Relaxed structures: Mg2AgAlS4

In Mg2AgAlS4, one Mg atom in 10 was replaced by Na, Cu or Zn. All runs used one cell of 40 atoms, in which the atoms and the lattice relaxed.

Mg2AgAlS4 (I-42m), relaxed in SG4 (VASP):
{"group": "I-42m", "cell": {"a": 5.658, "c": 10.737}, "sites": [["Ag", "2a", 0, 0, 0], ["Al", "2b", 0, 0, 0.5], ["Mg", "4d", 0, 0.5, 0.25], ["S", "8i", 0.2297, 0.2297, 0.3785]]}

Mg2AgAlS4 (I-42m), relaxed in r2SCAN+D3(BJ)-ATM (our DFT code):
{"group": "I-42m", "cell": {"a": 5.697, "c": 10.696}, "sites": [["Ag", "2a", 0, 0, 0], ["Al", "2b", 0, 0, 0.5], ["Mg", "4d", 0, 0.5, 0.25], ["S", "8i", 0.2268, 0.2268, 0.3771]]}

Na substituting for Mg in Mg2AgAlS4 (I-42m), 1 in 10, spin-polarized, relaxed in r2SCAN (our DFT code):
{"group": "I-4", "cell": {"a": 12.847, "c": 10.762}, "sites": [["Ag", "2b", 0, 0, 0.5], ["Ag", "8g", 0.1014, 0.3013, 0.9919], ["Al", "2a", 0, 0, 0], ["Al", "8g", 0.0957, 0.2949, 0.5062], ["Mg", "2d", 0, 0.5, 0.75], ["Mg", "8g", 0.0981, 0.7988, 0.2469], ["Mg", "8g", 0.1017, 0.801, 0.7519], ["Na", "2c", 0, 0.5, 0.25], ["S", "8g", 0.041, 0.6651, 0.3897], ["S", "8g", 0.0463, 0.138, 0.1177], ["S", "8g", 0.0541, 0.1601, 0.6311], ["S", "8g", 0.0668, 0.6445, 0.8759], ["S", "8g", 0.2312, 0.2554, 0.3788]]}

Na substituting for Mg in Mg2AgAlS4 (I-42m), 1 in 10, spin-polarized, relaxed in PBEsol (our DFT code):
{"group": "I-4", "cell": {"a": 12.731, "c": 10.78}, "sites": [["Ag", "2b", 0, 0, 0.5], ["Ag", "8g", 0.1011, 0.3004, 0.9907], ["Al", "2a", 0, 0, 0], ["Al", "8g", 0.0956, 0.2949, 0.5063], ["Mg", "2d", 0, 0.5, 0.75], ["Mg", "8g", 0.0977, 0.7984, 0.2473], ["Mg", "8g", 0.1018, 0.8009, 0.7515], ["Na", "2c", 0, 0.5, 0.25], ["S", "8g", 0.0433, 0.6638, 0.3915], ["S", "8g", 0.0472, 0.14, 0.1163], ["S", "8g", 0.0535, 0.1577, 0.6293], ["S", "8g", 0.0648, 0.6452, 0.8772], ["S", "8g", 0.233, 0.2552, 0.3798]]}

Na substituting for Mg in Mg2AgAlS4 (I-42m), 1 in 10, spin-polarized, relaxed in r2SCAN+D3(BJ)-ATM (our DFT code):
{"group": "I-4", "cell": {"a": 12.802, "c": 10.699}, "sites": [["Ag", "2b", 0, 0, 0.5], ["Ag", "8g", 0.1012, 0.3012, 0.9913], ["Al", "2a", 0, 0, 0], ["Al", "8g", 0.0957, 0.2948, 0.5063], ["Mg", "2d", 0, 0.5, 0.75], ["Mg", "8g", 0.0981, 0.7985, 0.2467], ["Mg", "8g", 0.1018, 0.8011, 0.7518], ["Na", "2c", 0, 0.5, 0.25], ["S", "8g", 0.0412, 0.6647, 0.3895], ["S", "8g", 0.0464, 0.1383, 0.1176], ["S", "8g", 0.0541, 0.1597, 0.6313], ["S", "8g", 0.0667, 0.6446, 0.8757], ["S", "8g", 0.2314, 0.2553, 0.3788]]}

Na substituting for Mg in Mg2AgAlS4 (I-42m), 1 in 10, spin-polarized, relaxed in HSE06 (our DFT code):
{"group": "I-4", "cell": {"a": 12.856, "c": 10.794}, "sites": [["Ag", "2b", 0, 0, 0.5], ["Ag", "8g", 0.1015, 0.3014, 0.9928], ["Al", "2a", 0, 0, 0], ["Al", "8g", 0.0959, 0.2947, 0.5068], ["Mg", "2d", 0, 0.5, 0.75], ["Mg", "8g", 0.0981, 0.7992, 0.2467], ["Mg", "8g", 0.1017, 0.8009, 0.752], ["Na", "2c", 0, 0.5, 0.25], ["S", "8g", 0.0405, 0.666, 0.3896], ["S", "8g", 0.0463, 0.1376, 0.1179], ["S", "8g", 0.0541, 0.1604, 0.6314], ["S", "8g", 0.0671, 0.6443, 0.8758], ["S", "8g", 0.2308, 0.2554, 0.3787]]}

Cu substituting for Mg in Mg2AgAlS4 (I-42m), 1 in 10, spin-polarized, relaxed in r2SCAN (our DFT code):
{"group": "I-4", "cell": {"a": 12.774, "c": 10.638}, "sites": [["Ag", "2b", 0, 0, 0.5], ["Ag", "8g", 0.1022, 0.3045, 0.0055], ["Al", "2a", 0, 0, 0], ["Al", "8g", 0.0995, 0.3026, 0.4954], ["Cu", "2c", 0, 0.5, 0.25], ["Mg", "2d", 0, 0.5, 0.75], ["Mg", "8g", 0.0993, 0.7992, 0.7507], ["Mg", "8g", 0.1008, 0.8005, 0.2515], ["S", "8g", 0.0335, 0.6495, 0.3672], ["S", "8g", 0.0452, 0.1362, 0.1234], ["S", "8g", 0.0541, 0.1664, 0.6199], ["S", "8g", 0.0624, 0.645, 0.8794], ["S", "8g", 0.238, 0.2536, 0.3776]]}

Cu substituting for Mg in Mg2AgAlS4 (I-42m), 1 in 10, spin-polarized, relaxed in PBEsol (our DFT code):
{"group": "I-4", "cell": {"a": 12.638, "c": 10.68}, "sites": [["Ag", "2b", 0, 0, 0.5], ["Ag", "8g", 0.1026, 0.3039, 0.0044], ["Al", "2a", 0, 0, 0], ["Al", "8g", 0.0987, 0.3029, 0.4957], ["Cu", "2c", 0, 0.5, 0.25], ["Mg", "2d", 0, 0.5, 0.75], ["Mg", "8g", 0.0992, 0.7998, 0.7509], ["Mg", "8g", 0.1009, 0.799, 0.2526], ["S", "8g", 0.0356, 0.6466, 0.3689], ["S", "8g", 0.0452, 0.1388, 0.1218], ["S", "8g", 0.0537, 0.1641, 0.6189], ["S", "8g", 0.0603, 0.646, 0.8805], ["S", "8g", 0.2393, 0.2529, 0.3791]]}

Cu substituting for Mg in Mg2AgAlS4 (I-42m), 1 in 10, spin-polarized, relaxed in r2SCAN+D3(BJ)-ATM (our DFT code):
{"group": "I-4", "cell": {"a": 12.73, "c": 10.579}, "sites": [["Ag", "2b", 0, 0, 0.5], ["Ag", "8g", 0.1023, 0.3045, 0.0057], ["Al", "2a", 0, 0, 0], ["Al", "8g", 0.0995, 0.3027, 0.4952], ["Cu", "2c", 0, 0.5, 0.25], ["Mg", "2d", 0, 0.5, 0.75], ["Mg", "8g", 0.0994, 0.7991, 0.7508], ["Mg", "8g", 0.1009, 0.8007, 0.2517], ["S", "8g", 0.0337, 0.6495, 0.3669], ["S", "8g", 0.0452, 0.1364, 0.1235], ["S", "8g", 0.0539, 0.1663, 0.6198], ["S", "8g", 0.0621, 0.6451, 0.8795], ["S", "8g", 0.2383, 0.2536, 0.3775]]}

Cu substituting for Mg in Mg2AgAlS4 (I-42m), 1 in 10, spin-polarized, relaxed in HSE06 (our DFT code):
{"group": "I-4", "cell": {"a": 12.817, "c": 10.624}, "sites": [["Ag", "2b", 0, 0, 0.5], ["Ag", "8g", 0.1012, 0.3041, 0.0063], ["Al", "2a", 0, 0, 0], ["Al", "8g", 0.0999, 0.3023, 0.4948], ["Cu", "2c", 0, 0.5, 0.25], ["Mg", "2d", 0, 0.5, 0.75], ["Mg", "8g", 0.0995, 0.7986, 0.7509], ["Mg", "8g", 0.1013, 0.802, 0.2504], ["S", "8g", 0.0331, 0.6514, 0.3654], ["S", "8g", 0.0454, 0.1352, 0.124], ["S", "8g", 0.0537, 0.1671, 0.6198], ["S", "8g", 0.063, 0.6445, 0.8797], ["S", "8g", 0.2382, 0.2535, 0.3775]]}

Zn substituting for Mg in Mg2AgAlS4 (I-42m), 1 in 10, relaxed in r2SCAN (our DFT code):
{"group": "I-4", "cell": {"a": 12.749, "c": 10.731}, "sites": [["Ag", "2b", 0, 0, 0.5], ["Ag", "8g", 0.1011, 0.3001, 0.0022], ["Al", "2a", 0, 0, 0], ["Al", "8g", 0.1005, 0.3028, 0.4981], ["Mg", "2d", 0, 0.5, 0.75], ["Mg", "8g", 0.0991, 0.8002, 0.7492], ["Mg", "8g", 0.1001, 0.7987, 0.252], ["S", "8g", 0.0345, 0.649, 0.3733], ["S", "8g", 0.0447, 0.1357, 0.1242], ["S", "8g", 0.0554, 0.1656, 0.6203], ["S", "8g", 0.0626, 0.6461, 0.8772], ["S", "8g", 0.2366, 0.2548, 0.3767], ["Zn", "2c", 0, 0.5, 0.25]]}

Zn substituting for Mg in Mg2AgAlS4 (I-42m), 1 in 10, relaxed in PBEsol (our DFT code):
{"group": "I-4", "cell": {"a": 12.623, "c": 10.762}, "sites": [["Ag", "2b", 0, 0, 0.5], ["Ag", "8g", 0.1014, 0.3, 0.0022], ["Al", "2a", 0, 0, 0], ["Al", "8g", 0.1004, 0.3031, 0.4978], ["Mg", "2d", 0, 0.5, 0.75], ["Mg", "8g", 0.0991, 0.8004, 0.7493], ["Mg", "8g", 0.1002, 0.7985, 0.2525], ["S", "8g", 0.0365, 0.6475, 0.3741], ["S", "8g", 0.0452, 0.1379, 0.1229], ["S", "8g", 0.0547, 0.1637, 0.6187], ["S", "8g", 0.0604, 0.6468, 0.8787], ["S", "8g", 0.2386, 0.254, 0.3781], ["Zn", "2c", 0, 0.5, 0.25]]}

Zn substituting for Mg in Mg2AgAlS4 (I-42m), 1 in 10, relaxed in SG4 (VASP):
{"group": "I-4", "cell": {"a": 12.616, "c": 10.712}, "sites": [["Ag", "2b", 0, 0, 0.5], ["Ag", "8g", 0.1015, 0.2998, 0.0021], ["Al", "2a", 0, 0, 0], ["Al", "8g", 0.1004, 0.3031, 0.4979], ["Mg", "2d", 0, 0.5, 0.75], ["Mg", "8g", 0.0991, 0.8004, 0.7493], ["Mg", "8g", 0.1002, 0.7986, 0.2527], ["S", "8g", 0.0365, 0.6477, 0.3743], ["S", "8g", 0.045, 0.1377, 0.123], ["S", "8g", 0.0547, 0.1639, 0.6187], ["S", "8g", 0.0605, 0.6468, 0.8786], ["S", "8g", 0.2383, 0.2542, 0.3778], ["Zn", "2c", 0, 0.5, 0.25]]}

Zn substituting for Mg in Mg2AgAlS4 (I-42m), 1 in 10, relaxed in r2SCAN+D3(BJ)-ATM (our DFT code):
{"group": "I-4", "cell": {"a": 12.702, "c": 10.677}, "sites": [["Ag", "2b", 0, 0, 0.5], ["Ag", "8g", 0.1012, 0.3, 0.0023], ["Al", "2a", 0, 0, 0], ["Al", "8g", 0.1005, 0.3029, 0.4981], ["Mg", "2d", 0, 0.5, 0.75], ["Mg", "8g", 0.0991, 0.8002, 0.7492], ["Mg", "8g", 0.1, 0.7987, 0.2522], ["S", "8g", 0.0347, 0.6489, 0.3733], ["S", "8g", 0.0447, 0.1359, 0.1243], ["S", "8g", 0.0553, 0.1654, 0.6203], ["S", "8g", 0.0623, 0.6462, 0.8772], ["S", "8g", 0.2368, 0.2547, 0.3765], ["Zn", "2c", 0, 0.5, 0.25]]}

Zn substituting for Mg in Mg2AgAlS4 (I-42m), 1 in 10, relaxed in HSE06 (our DFT code):
{"group": "I-4", "cell": {"a": 12.77, "c": 10.748}, "sites": [["Ag", "2b", 0, 0, 0.5], ["Ag", "8g", 0.1009, 0.2998, 0.0014], ["Al", "2a", 0, 0, 0], ["Al", "8g", 0.1004, 0.3025, 0.4984], ["Mg", "2d", 0, 0.5, 0.75], ["Mg", "8g", 0.0992, 0.8003, 0.7493], ["Mg", "8g", 0.1, 0.7987, 0.2517], ["S", "8g", 0.0345, 0.6498, 0.3738], ["S", "8g", 0.0446, 0.1354, 0.1242], ["S", "8g", 0.0555, 0.1657, 0.6209], ["S", "8g", 0.0632, 0.6458, 0.8769], ["S", "8g", 0.236, 0.2549, 0.3765], ["Zn", "2c", 0, 0.5, 0.25]]}
